Relaxed point defects in MgGeO3 (Pbca)

Each is one defect in a periodic cell, named by the atoms that it adds and removes. Nearby atoms may have rearranged, and its site needn't be the most stable one. Unless it was free, the lattice is the bulk crystal's, which may come from another functional.

O in place of one Mg atom (Ge32Mg31O97, charge -1, atomic moments summing to 0.9 μB), loosely relaxed in r2SCAN:
160
Lattice="-5.3437 0 8.9467 5.3437 0 8.9467 0 18.8519 0" pbc="T T T"
O 0.08 12.773 1.442
Ge 0.209 14.52 1.389
Mg 0.835 2.285 1.475
O 0.694 17.734 1.607
O 0.834 5.863 1.841
O -0.846 15.2 2.651
O -0.161 3.419 2.893
O -0.731 8.381 2.913
Ge 1.01 8.884 3.049
O 0.959 10.643 3.033
Mg -1.791 2.284 3.089
Ge -0.25 5.13 3.086
Mg -0.83 11.743 3.068
Ge 1.641 18.345 3.066
O 1.918 4.477 3.709
O 0.159 12.927 4.335
O -1.021 1.075 4.389
Mg -1.863 7.125 4.383
O 1.758 8.078 4.38
Mg -0.864 16.575 4.398
O 0.915 17.491 4.38
O -0.264 5.935 4.628
O -1.797 10.745 4.578
Mg 1.804 11.726 4.576
O -2.504 15.306 4.65
Ge -1.643 0.502 5.849
Ge -2.865 4.308 5.834
O -2.797 6.059 5.905
O 2.559 6.06 5.938
Mg 0.769 7.087 5.887
O -1.003 8.2 5.94
Ge -1.05 9.954 5.916
Ge 0.204 13.742 5.863
O 0.092 15.48 5.915
Mg -3.488 16.53 5.903
Mg 1.857 16.543 5.895
O -3.39 1.041 6.05
O -1.72 17.583 5.974
O 2.041 1.056 6.091
Ge 2.393 4.335 6.092
O 0.689 10.475 6.053
O -3.54 13.023 6.332
O 1.804 13.028 6.335
O 0.849 3.631 6.439
O -1.838 3.633 7.123
O 3.576 3.562 7.121
O -0.866 13.028 7.104
O -0.713 1.058 7.327
O -1.989 10.482 7.386
O 3.363 10.471 7.38
Ge -4.295 0.51 7.527
Ge 1.032 0.554 7.473
O -0.13 6.08 7.537
Mg -1.893 7.089 7.545
Mg 3.475 7.101 7.541
O -3.673 8.187 7.501
O 1.682 8.19 7.499
Ge -3.723 9.943 7.525
Ge 1.626 9.946 7.524
O -2.589 15.469 7.534
O 2.758 15.483 7.52
Mg -0.826 16.542 7.541
O -4.37 17.599 7.507
O 0.958 17.632 7.491
Ge -0.253 4.333 7.627
Ge -2.47 13.733 7.575
Ge 2.874 13.744 7.572
Mg -1.811 2.257 8.841
O -2.882 5.881 8.787
O 2.48 5.868 8.757
O -5.181 15.3 8.795
O 0.172 15.317 8.789
O -3.547 1.291 8.864
O 1.762 1.312 8.851
Mg 3.549 2.246 8.865
O -4.472 10.737 8.861
O 0.878 10.743 8.859
Mg -0.869 11.727 8.863
Mg 4.474 11.727 8.86
Mg 0.835 7.107 9.047
O -0.912 8.109 9.044
O 4.43 8.095 9.046
Mg 1.804 16.578 9.037
O 3.572 17.511 9.038
O -0.2 3.526 9.15
O 5.22 3.484 9.094
Mg -4.511 7.093 9.051
O -2.517 12.923 9.104
O 2.832 12.933 9.102
Mg -3.541 16.547 9.064
O -1.786 17.494 9.066
Mg 0.831 2.295 10.35
Ge -2.926 5.079 10.332
Ge 2.468 5.086 10.309
Ge 0.213 14.531 10.327
O -0.934 1.188 10.38
O 4.376 1.191 10.388
O -2.732 3.343 10.354
O 2.585 3.349 10.364
Ge -1.663 8.893 10.381
Ge 3.681 8.888 10.382
O 3.626 10.647 10.405
O -1.714 10.652 10.409
Mg -3.502 11.74 10.371
Mg 1.843 11.75 10.368
O 0.081 12.784 10.382
Ge -1.031 18.284 10.4
Ge 4.32 18.29 10.388
O -3.399 8.38 10.518
O 1.942 8.371 10.519
O 0.703 17.746 10.534
O 0.869 5.806 10.776
O -3.52 15.196 10.792
O 1.824 15.206 10.791
O -1.769 5.86 11.468
O 3.499 5.865 11.535
O -0.85 15.206 11.588
O -3.537 1.196 11.823
O 3.347 17.702 11.81
O 1.68 1.214 11.94
O -0.729 8.38 11.858
O -1.956 17.748 11.872
Mg -1.837 2.194 11.952
O -0.112 3.354 11.991
Ge -0.21 5.098 12.002
Ge 1.007 8.898 11.992
O 0.958 10.656 11.969
Mg -0.831 11.745 12.011
O -2.59 12.777 11.999
O 2.754 12.781 11.996
Ge 1.65 18.311 11.99
Ge -2.46 14.525 12.056
Ge 2.882 14.529 12.054
O 2.515 3.516 13.248
Mg -1.835 7.1 13.316
O 1.747 8.113 13.337
O 0.156 12.928 13.279
Mg -0.857 16.552 13.329
O 0.9 17.519 13.331
O -2.628 3.62 13.358
O -0.893 1.339 13.538
Mg 0.878 2.273 13.511
O -0.201 5.904 13.541
O -1.797 10.734 13.521
Mg 1.803 11.73 13.518
O -2.493 15.296 13.601
Mg 0.787 7.075 14.831
Ge 0.204 13.737 14.809
Ge -1.628 0.511 14.873
O -0.994 8.183 14.876
Ge -1.046 9.941 14.855
O 0.095 15.476 14.859
O -1.672 17.598 14.877
O 0.686 10.474 15
O 0.86 3.629 15.23
O -0.869 13.03 16.049
O -0.68 1.035 16.337
Ge -0.16 4.292 16.525
O -0.117 6.044 16.455
Mg -0.816 16.53 16.486

O in place of one Mg atom (Ge32Mg31O97, charge -3, atomic moments summing to 0.9 μB), loosely relaxed in r2SCAN:
160
Lattice="-5.3437 0 8.9467 5.3437 0 8.9467 0 18.8519 0" pbc="T T T"
Mg 0.767 2.365 1.351
O 0.131 12.765 1.442
Ge 0.187 14.513 1.383
O 0.634 17.724 1.573
O 1.144 5.828 2.017
O -1.446 5.812 2.625
O -0.861 15.21 2.64
O -0.22 3.332 2.795
O -0.612 8.406 2.95
O 1.041 10.651 3.049
Ge 1.6 18.376 3.013
Ge 1.132 8.881 3.073
Mg -0.764 11.736 3.072
Ge 0.204 4.932 3.258
O 2.135 4.004 4.063
O -0.89 0.811 4.216
O 0.225 12.958 4.322
O 0.881 17.498 4.323
Mg -1.703 6.938 4.363
O 1.884 8.094 4.41
Mg -0.926 16.663 4.402
O -1.715 10.769 4.602
Mg 1.859 11.718 4.599
O -2.538 15.36 4.629
O -0.032 5.794 4.761
O -2.08 2.528 5.009
Ge -2.773 4.196 5.67
Ge -1.809 0.763 5.76
Ge 2.308 4.351 5.768
Ge 0.233 13.781 5.847
O -2.632 5.985 5.926
O -0.89 8.169 5.926
Ge -0.97 9.916 5.908
O 0.05 15.518 5.898
Mg 1.807 16.582 5.871
O -1.784 17.756 5.91
O 1.917 1.013 6.006
O 2.624 6.079 5.988
Mg 0.905 7.099 5.956
O 0.764 10.464 6.073
O -3.506 13.057 6.343
O 1.819 13.05 6.347
O 0.941 3.59 6.601
O 3.606 3.566 6.737
O -0.838 13.065 7.086
O -0.815 1.155 7.246
O -1.873 3.793 7.228
Ge 0.911 0.62 7.42
O -1.91 10.469 7.376
O 3.438 10.491 7.387
Ge -4.417 0.504 7.506
O -3.559 8.165 7.522
Ge -3.643 9.912 7.535
O -2.611 15.507 7.509
O 2.709 15.485 7.504
Mg 4.478 16.527 7.519
Mg -0.894 16.644 7.501
O -4.457 17.585 7.535
O 0.882 17.681 7.47
O 0.014 6.11 7.594
Mg 3.595 7.031 7.573
Mg -1.76 7.063 7.551
O 1.802 8.191 7.557
Ge 1.706 9.934 7.551
Ge -2.431 13.772 7.579
Ge 2.904 13.75 7.579
Ge -0.227 4.371 7.653
O -3.599 1.336 8.769
O 1.657 1.358 8.801
Mg 3.438 2.316 8.784
Mg -1.874 2.378 8.84
O -4.385 10.761 8.845
O 0.959 10.793 8.849
O -5.222 15.283 8.783
O 0.104 15.351 8.785
O 5.096 3.455 8.915
O 2.674 5.893 8.896
O -2.662 5.997 8.92
Mg -0.815 11.718 8.853
Mg 4.533 11.705 8.853
Mg 1.727 16.616 9.001
O 3.509 17.484 9.012
Mg -4.39 6.987 9.12
Mg 0.981 7.033 9.138
O 4.592 8.099 9.071
O -0.743 8.159 9.061
O -2.45 12.955 9.108
O 2.906 12.953 9.118
Mg -3.587 16.56 9.05
O -1.85 17.527 9.051
O -0.264 3.628 9.218
O -0.993 1.239 10.327
O 4.303 1.189 10.294
O -2.798 3.4 10.343
O 2.567 3.353 10.344
Ge 0.193 14.543 10.314
Ge 4.269 18.3 10.331
Mg 0.745 2.384 10.364
Ge -2.592 5.143 10.437
Ge -1.534 8.888 10.403
Ge 3.811 8.869 10.403
O 3.713 10.641 10.41
O -1.632 10.66 10.415
Mg -3.433 11.729 10.375
Mg 1.911 11.742 10.382
O 0.133 12.793 10.378
Ge -1.097 18.359 10.368
Ge 2.704 5.11 10.469
O -3.278 8.406 10.539
O 2.065 8.396 10.535
O 0.639 17.775 10.49
O -3.537 15.189 10.769
O 1.805 15.218 10.775
O 1.088 5.834 10.905
O -1.444 5.795 11.6
O -0.869 15.201 11.587
O -3.604 1.211 11.716
O -2.01 17.75 11.828
O 3.293 17.717 11.766
O 1.655 1.222 11.933
Mg 3.493 2.308 11.929
O -0.615 8.417 11.899
Ge 1.587 18.319 11.943
O -0.238 3.306 12.021
Ge 1.134 8.874 12.025
O 1.051 10.646 11.992
Mg -0.763 11.731 12.018
O -2.541 12.773 12.001
O 2.805 12.797 12.008
Ge -2.482 14.52 12.039
Ge 2.866 14.55 12.047
Mg -2.084 2.464 12.064
Ge 0.229 5.003 12.262
O 1.939 4.282 12.889
Mg -1.73 6.991 13.337
O 1.905 8.072 13.343
O 0.228 12.944 13.269
Mg -0.917 16.565 13.299
O 0.834 17.487 13.255
O -1.038 1.337 13.484
Mg 0.763 2.251 13.489
Mg 1.865 11.72 13.541
O -1.718 10.768 13.556
O -2.55 15.305 13.579
O -0.127 5.894 13.725
Ge -1.732 0.522 14.836
Ge 0.241 13.759 14.797
O 0.068 15.493 14.839
Mg 1.814 16.624 14.823
O 1.692 0.843 14.877
Mg 0.952 7.033 14.882
O -0.886 8.177 14.909
Ge -0.971 9.919 14.865
O -1.73 17.597 14.852
O 0.767 10.47 15.013
O 0.962 3.5 15.186
O -0.843 13.052 16.028
O -0.811 0.999 16.327
Ge -0.188 4.25 16.323
O 0.023 5.995 16.486

O in place of one Mg atom (Ge32Mg31O97, charge +1, atomic moments summing to 0.8 μB), loosely relaxed in r2SCAN:
160
Lattice="-5.3437 0 8.9467 5.3437 0 8.9467 0 18.8519 0" pbc="T T T"
O 0.09 12.783 1.431
Ge 0.197 14.528 1.369
O 0.677 17.734 1.569
O 0.881 5.818 1.787
O -0.861 15.222 2.627
O -0.69 8.335 2.901
Ge 1.04 8.903 3.046
O 0.969 10.654 3.023
Ge 1.648 18.327 3.007
O 0.098 3.441 3.054
Ge -0.167 5.278 3.084
Mg -0.815 11.755 3.059
O 0.758 3.08 4.305
O 2.117 3.646 4.264
O 0.17 12.945 4.322
O -1.034 1.174 4.446
Mg -1.817 7.176 4.416
O 1.784 8.09 4.374
Mg -0.866 16.514 4.37
O 0.861 17.575 4.371
O -1.774 10.742 4.563
Mg 1.822 11.736 4.57
O -2.518 15.317 4.618
O -0.148 5.916 4.671
Ge -1.684 0.472 5.931
Ge -2.798 4.308 5.883
O -2.733 6.054 5.884
O 2.573 6.057 5.9
Mg 0.836 7.16 5.92
O -0.954 8.223 5.937
Ge -1.014 9.986 5.911
Ge 0.22 13.748 5.853
O 0.087 15.493 5.9
Mg -3.511 16.496 5.878
Mg 1.834 16.56 5.906
O -1.713 17.581 5.927
O -3.399 1.03 6.017
Ge 2.341 4.338 5.998
O 0.726 10.49 6.047
O 2.014 1.066 6.088
O -3.522 13.031 6.319
O 1.829 13.052 6.312
O 0.98 3.593 6.771
O 3.639 3.565 6.912
O -0.845 13.042 7.1
O -1.767 3.645 7.16
O -0.717 1.089 7.317
O -1.958 10.494 7.381
O 3.398 10.488 7.38
Ge -4.328 0.49 7.493
Ge 1.034 0.562 7.486
O -0.086 6.129 7.548
Mg 3.517 7.115 7.538
Mg -1.835 7.157 7.536
O -3.627 8.202 7.483
O 1.733 8.213 7.502
Ge -3.693 9.965 7.514
Ge 1.663 9.975 7.522
O -2.592 15.475 7.506
O 2.744 15.489 7.508
Mg -0.831 16.522 7.536
O -4.378 17.59 7.473
O 0.937 17.648 7.49
Ge -2.454 13.734 7.565
Ge 2.886 13.747 7.571
Ge -0.227 4.403 7.748
O -3.534 1.306 8.78
Mg 3.511 2.259 8.804
O -2.799 5.911 8.773
O 2.509 5.873 8.768
O -5.201 15.321 8.781
O 0.15 15.332 8.795
O 1.726 1.349 8.865
Mg -1.806 2.278 8.851
O -4.449 10.735 8.857
O 0.897 10.743 8.859
Mg -0.849 11.736 8.861
Mg 4.493 11.73 8.853
Mg -4.459 7.14 9.024
Mg -3.541 16.526 9.029
Mg 1.789 16.559 9.028
O -1.805 17.535 9.026
O 3.539 17.545 9.019
O 5.147 3.497 9.077
Mg 0.882 7.176 9.058
O -0.878 8.133 9.051
O 4.462 8.082 9.055
O -2.499 12.94 9.101
O 2.842 12.941 9.101
O -0.282 3.626 9.294
Mg -4.479 2.22 10.269
Ge -2.839 5.089 10.288
Ge 2.467 5.096 10.309
Ge 0.207 14.531 10.325
O -0.959 1.208 10.384
O 4.379 1.218 10.381
Mg 0.788 2.311 10.381
O -2.799 3.351 10.381
O 2.595 3.354 10.395
Ge -1.638 8.911 10.387
Ge 3.713 8.892 10.381
O 3.65 10.645 10.406
O -1.702 10.664 10.413
Mg 1.856 11.75 10.363
Mg -3.49 11.752 10.361
O 0.093 12.788 10.38
Ge -1.045 18.299 10.372
Ge 4.311 18.297 10.362
O -3.369 8.364 10.523
O 1.98 8.351 10.53
O 0.692 17.771 10.515
O 0.883 5.807 10.81
O -3.532 15.218 10.767
O 1.815 15.228 10.784
O -1.83 5.758 11.599
O 3.529 5.784 11.584
O -0.855 15.213 11.588
O -3.572 1.177 11.743
O -0.7 8.35 11.848
O -1.965 17.747 11.845
O 3.368 17.804 11.845
Mg 3.45 2.233 11.921
O 1.667 1.218 11.954
Mg -1.903 2.232 11.975
Ge -0.199 5.108 12.043
Ge 1.031 8.894 11.993
O 0.97 10.647 11.961
Mg -0.818 11.75 12.008
O -2.582 12.789 11.995
O 2.761 12.778 11.983
Ge -2.473 14.533 12.021
Ge 2.874 14.522 12.03
Ge 1.62 18.305 11.98
O -0.125 3.359 12.072
O 2.664 3.407 13.328
Mg -1.798 7.135 13.327
O 1.781 8.11 13.333
O 0.17 12.929 13.27
Mg -0.868 16.543 13.315
O 0.881 17.533 13.331
O -0.933 1.352 13.523
Mg 0.854 2.269 13.542
O -1.781 10.731 13.511
Mg 1.819 11.726 13.51
O -2.569 15.37 13.54
O -0.159 5.914 13.571
Mg 0.83 7.102 14.833
Ge -1.02 9.957 14.85
Ge 0.215 13.728 14.802
O 0.065 15.469 14.834
Ge -1.657 0.511 14.851
O -0.962 8.195 14.884
O -1.695 17.603 14.863
O 0.715 10.481 14.988
O 0.935 3.617 15.254
O -0.853 13.04 16.054
O -0.699 1.039 16.316
Ge -0.171 4.303 16.479
O -0.069 6.048 16.458
Mg -0.836 16.52 16.465

O in place of one Ge atom (Ge31Mg32O97, charge -2), loosely relaxed in r2SCAN:
160
Lattice="-5.3437 0 8.9467 5.3437 0 8.9467 0 18.8519 0" pbc="T T T"
Mg 0.789 2.325 1.384
O 0.094 12.788 1.448
Ge 0.213 14.54 1.383
O 0.72 17.767 1.623
O 0.86 5.812 1.843
O -0.848 15.227 2.638
O 1.678 1.252 2.922
O -0.712 8.368 2.888
O -0.114 3.352 3.021
Ge 1.023 8.902 3.041
O 0.967 10.663 3.036
Ge -0.22 5.088 3.068
Mg -0.807 11.774 3.077
Ge 1.659 18.357 3.078
Mg -1.832 7.114 4.356
O 1.777 8.108 4.372
O 0.172 12.982 4.354
Mg -0.857 16.617 4.433
O 0.906 17.538 4.395
O -0.948 1.324 4.591
Mg 0.826 2.246 4.559
O -0.195 5.942 4.576
O -1.772 10.755 4.576
Mg 1.812 11.758 4.589
O -2.464 15.3 4.677
O 2.088 1.303 5.673
Ge -2.911 4.327 5.825
Ge 2.443 4.297 5.78
O -3.465 1.026 5.944
O -2.782 6.079 5.874
O 2.576 6.058 5.887
Mg 0.808 7.07 5.878
O -0.975 8.198 5.92
Ge -1.026 9.954 5.909
Ge 0.232 13.814 5.881
Mg -3.46 16.57 5.92
O -1.703 17.643 5.934
Ge -1.634 0.585 6.021
O 0.123 15.553 5.964
Mg 1.87 16.662 5.964
O 0.708 10.485 6.054
O 0.798 3.691 6.197
O -3.516 13.048 6.349
O 1.817 13.054 6.344
O 3.483 3.628 7.063
O -1.865 3.69 7.104
O -0.844 13.072 7.104
Ge -4.351 0.561 7.445
O -1.964 10.487 7.379
O 3.377 10.474 7.383
Ge -0.218 4.279 7.527
O -0.102 6.043 7.508
Mg -1.859 7.08 7.519
Mg 3.474 7.077 7.512
O -3.65 8.204 7.484
O 1.692 8.192 7.493
Ge 1.64 9.949 7.526
Ge -3.7 9.96 7.52
O -2.565 15.521 7.534
O 2.782 15.497 7.544
O -4.373 17.64 7.508
O -1.066 1.02 7.567
Ge -2.442 13.789 7.578
Ge 2.901 13.765 7.574
Mg -0.807 16.706 7.584
O 1.566 0.29 7.699
O 1.071 17.67 7.701
O -3.685 1.361 8.822
Mg -1.863 2.234 8.831
Mg 3.514 2.152 8.79
O -2.86 5.935 8.791
O 2.502 5.89 8.775
O -5.147 15.287 8.771
O 0.178 15.353 8.805
O -4.447 10.753 8.858
O 0.893 10.755 8.857
Mg 4.494 11.741 8.863
Mg -0.849 11.758 8.856
O 1.873 0.897 8.991
Mg -4.505 7.103 9.023
Mg 0.846 7.075 9.031
O -0.891 8.11 9.033
O 4.442 8.107 9.025
O -0.134 3.492 9.06
O 5.095 3.539 9.096
O 2.856 12.942 9.1
O -2.494 12.951 9.097
Mg -3.554 16.587 9.058
Mg 1.863 16.57 9.134
O 3.653 17.417 9.122
O -1.804 17.459 9.147
Mg 0.783 2.197 10.267
O 2.539 3.275 10.289
O -2.771 3.369 10.331
Ge 2.45 5.023 10.275
Ge -2.881 5.103 10.312
Ge 0.197 14.564 10.342
O -1.004 1.227 10.44
O 4.376 1.212 10.415
Ge -1.647 8.902 10.366
Ge 3.694 8.896 10.364
O -1.7 10.663 10.399
O 3.643 10.655 10.404
Mg -3.481 11.771 10.369
Mg 1.858 11.775 10.367
O 0.092 12.808 10.385
Ge -1.022 18.329 10.402
Ge 4.338 18.307 10.417
O -3.387 8.389 10.509
O 1.957 8.376 10.505
O 0.675 17.731 10.612
O 0.871 5.78 10.766
O -3.523 15.212 10.805
O 1.821 15.21 10.822
O 3.517 5.76 11.512
O -1.784 5.855 11.503
O -0.854 15.218 11.623
O -0.712 8.391 11.843
O 1.712 1.217 11.916
O -1.962 17.804 11.891
O 3.378 17.777 11.875
Mg -1.855 2.285 12.046
Mg 3.481 2.279 12.01
O -0.091 3.355 11.955
Ge -0.216 5.087 12.005
Ge 1.024 8.909 11.976
O 0.973 10.668 11.965
Mg -0.815 11.774 12.016
O -2.581 12.801 12.011
O 2.773 12.791 12.001
Ge 1.646 18.319 12.032
Ge 2.897 14.541 12.073
Ge -2.473 14.555 12.084
O -2.839 3.682 13.115
O 2.484 3.556 13.223
Mg -1.827 7.095 13.31
O 1.779 8.126 13.314
O 0.184 12.939 13.293
O 0.924 17.478 13.348
O -0.775 1.246 13.44
Mg -0.869 16.606 13.362
Mg 0.879 2.264 13.479
O -0.166 5.925 13.524
O -1.784 10.76 13.525
Mg 1.824 11.743 13.523
O -2.52 15.34 13.622
Ge -1.709 0.595 14.779
Mg 0.805 7.096 14.815
Ge 0.228 13.758 14.821
O -0.977 8.199 14.86
Ge -1.032 9.956 14.852
O 0.101 15.493 14.868
O -1.687 17.657 14.889
O 0.703 10.488 14.996
O 0.822 3.645 15.236
O -0.853 13.028 16.043
O -0.745 1.071 16.281
O -0.105 6.057 16.442
Ge -0.259 4.304 16.493
Mg -0.807 16.576 16.477

O in place of one Ge atom (Ge31Mg32O97, charge -4), loosely relaxed in r2SCAN:
160
Lattice="-5.3437 0 8.9467 5.3437 0 8.9467 0 18.8519 0" pbc="T T T"
O -0.093 3.611 0.242
Ge 0.152 14.534 1.329
O 0.071 12.77 1.415
O 0.633 17.848 1.447
O -0.738 1.319 1.635
O 0.885 5.829 1.905
O -0.911 15.179 2.592
O -0.708 8.373 2.912
Ge 1.534 18.346 2.891
O 0.972 10.636 3.008
Mg -0.831 11.758 3.037
O 1.75 1.258 3.106
Mg -1.832 2.271 3.098
Ge -0.196 5.101 3.14
Ge 1.035 8.882 3.056
O -0.024 3.38 3.158
O 0.164 12.865 4.305
Mg -0.937 16.656 4.272
O 0.833 17.558 4.266
Mg -1.816 7.119 4.391
O 1.803 8.112 4.392
O -1.034 1.317 4.616
O -0.171 6.015 4.608
O -1.791 10.726 4.568
Mg 1.811 11.738 4.561
O -2.619 15.334 4.559
O 2.76 15.361 4.627
Mg 0.756 2.1 4.761
O -0.018 15.444 5.733
Ge 2.592 4.313 5.801
Ge 0.189 13.743 5.804
O -1.794 17.609 5.827
Ge -2.826 4.316 5.879
O -2.743 6.076 5.923
O 2.642 6.091 5.934
Mg 0.848 7.051 5.926
Ge -1.027 9.95 5.907
Mg 1.696 16.682 5.893
Ge -1.625 0.519 6.046
O -3.459 1.05 6.028
O 2.326 1.655 5.984
O -0.961 8.195 5.957
O 0.715 10.451 6.041
O 0.876 3.878 6.07
O -3.536 13.039 6.338
O 1.782 12.996 6.301
O 0.988 1.3 6.622
O -0.888 12.99 7.031
O -1.747 3.678 7.132
O 3.559 3.726 7.19
O -1.958 10.475 7.381
O 3.376 10.457 7.376
O 0.86 17.425 7.411
Ge -0.075 4.231 7.523
Mg 3.499 7.076 7.546
O -3.623 8.201 7.506
O 1.706 8.182 7.523
Ge 1.639 9.937 7.523
Ge -3.693 9.955 7.518
Ge 2.869 13.723 7.53
O 2.765 15.432 7.452
O -2.632 15.504 7.461
Mg -0.846 16.644 7.482
O -4.393 17.63 7.468
Ge -4.254 0.545 7.559
O -1.185 0.893 7.647
O -0.063 6.013 7.572
Mg -1.826 7.048 7.552
Ge -2.438 13.79 7.555
O -5.151 15.192 8.682
O 0.008 15.158 8.695
O -2.86 5.923 8.818
Mg 4.484 11.736 8.837
Mg -0.858 11.758 8.841
O -3.601 1.386 8.917
Mg -1.76 2.227 8.86
Mg 3.669 2.243 8.935
O 2.536 5.933 8.857
O -4.457 10.737 8.851
O 0.875 10.727 8.851
Mg 1.733 16.717 8.889
O 0.067 3.376 9.015
Mg -4.474 7.12 9.06
Mg 0.86 7.06 9.075
O -0.876 8.091 9.061
O 4.466 8.115 9.052
O -2.5 12.931 9.068
O 2.83 12.878 9.05
Mg -3.648 16.616 9.06
O 3.65 17.256 9.084
O -1.86 17.395 9.095
O 2.446 0.759 9.476
Mg 1.003 2.007 10.222
Ge 3.853 18.608 10.153
Ge 0.127 14.525 10.276
Ge -1.077 18.298 10.324
O -0.921 1.202 10.446
O 2.628 3.327 10.365
O -2.661 3.39 10.377
Ge -2.864 5.114 10.356
Ge 2.455 5.056 10.355
Ge -1.638 8.892 10.383
Ge 3.698 8.888 10.385
O -1.713 10.648 10.393
O 3.631 10.643 10.397
Mg -3.494 11.781 10.354
Mg 1.839 11.768 10.358
O 0.068 12.756 10.393
Mg -4.426 2.332 10.466
O -3.375 8.365 10.525
O 1.965 8.363 10.539
O 0.611 17.704 10.572
O 1.757 15.162 10.697
O 0.864 5.781 10.825
O -3.585 15.191 10.768
O -1.747 5.9 11.504
O 3.542 5.792 11.579
O -0.895 15.184 11.586
O -2.03 17.816 11.816
O 3.272 17.825 11.75
O -0.705 8.398 11.868
O 1.668 1.227 12.039
O -0.014 3.338 11.985
Ge 1.032 8.903 12.007
O 0.973 10.656 11.976
Mg -0.822 11.785 12.005
O -2.598 12.796 11.99
O 2.747 12.778 11.97
Ge 2.805 14.545 11.981
Ge -2.524 14.563 12.047
Ge 1.567 18.32 12
Mg -1.765 2.245 12.08
Ge -0.231 5.048 12.064
O -2.516 3.789 13.135
O 2.53 3.579 13.266
Mg -1.797 7.096 13.337
O 1.792 8.12 13.343
O 0.173 12.926 13.284
Mg -0.971 16.639 13.304
O 0.804 17.515 13.324
O -1.782 10.747 13.513
Mg 1.824 11.768 13.517
O -0.789 1.302 13.579
Mg 0.917 2.258 13.56
O -0.144 5.934 13.558
Mg 0.832 7.085 14.847
Ge -1.022 9.962 14.847
Ge 0.212 13.76 14.808
O 0.035 15.489 14.824
Mg 1.81 16.582 14.804
Ge -1.609 0.575 14.932
O -0.948 8.209 14.876
O -1.753 17.674 14.887
O 0.716 10.48 14.992
O 0.898 3.679 15.311
O -0.88 12.972 15.99
O -0.66 1.066 16.418
Mg -0.852 16.519 16.449
O -0.06 6.103 16.48
Ge -0.156 4.349 16.578
